Relaxed structures: P-4m2 Si3Ge(110) [diamond structure (100)] on Pnma MoO3(100)

1 cell of Si3Ge(110) on 2 of MoO3(100), with [001] along [011]; the film is strained by +0.6% and −4.9% in the plane and +1.9% along its normal. The learned potential PET-MAD placed the film on the substrate, for up to three pairs of terminations. DFT then relaxed up to 6 Å on each side of the interface, with the rest of the substrate held and the rest of the film rigid, and the same atoms of each slab alone.

The strained slab of P-4m2 Si3Ge(110) [diamond structure (100)] alone (Ge9H4Si27), relaxed in r2SCAN+rVV10:
40
Lattice="3.6869 3.9015 0 -3.6869 3.9015 0 0 0 40.32" pbc="T T F"
Si -1.661 4.156 7.336
Ge -0.128 5.261 8.739
Si 0.698 1.346 8.847
Si 0.319 3.31 10.101
Si 0.252 7.213 10.113
Si -1.555 3.243 11.505
Ge 2.126 3.347 11.611
Si -1.582 5.208 12.878
Si 2.158 5.29 12.949
Ge 0.289 5.25 14.339
Si 0.287 1.35 14.353
Si 0.259 3.288 15.699
Si 0.317 7.215 15.698
Si -1.556 3.301 17.14
Ge 2.132 3.3 17.126
Si -1.585 5.239 18.486
Si 2.16 5.264 18.485
Si 0.287 1.35 19.928
Ge 0.289 5.25 19.913
Si 0.259 3.288 21.273
Si 0.317 7.215 21.272
Si -1.556 3.301 22.715
Ge 2.132 3.3 22.701
Si -1.585 5.239 24.061
Si 2.16 5.264 24.059
Si 0.287 1.35 25.502
Ge 0.289 5.25 25.488
Si 0.271 3.279 26.84
Si 0.308 7.225 26.851
Si -1.544 3.301 28.269
Ge 2.123 3.302 28.288
Si -1.559 5.219 29.629
Si 2.139 5.286 29.631
Si 0.289 1.285 31.017
Ge 0.288 5.353 31.063
H 0.322 2.462 31.921
H 0.322 4.17 32.024
Si 0.257 7.258 32.424
H -2.23 3.352 33.305
H 2.731 3.355 33.284
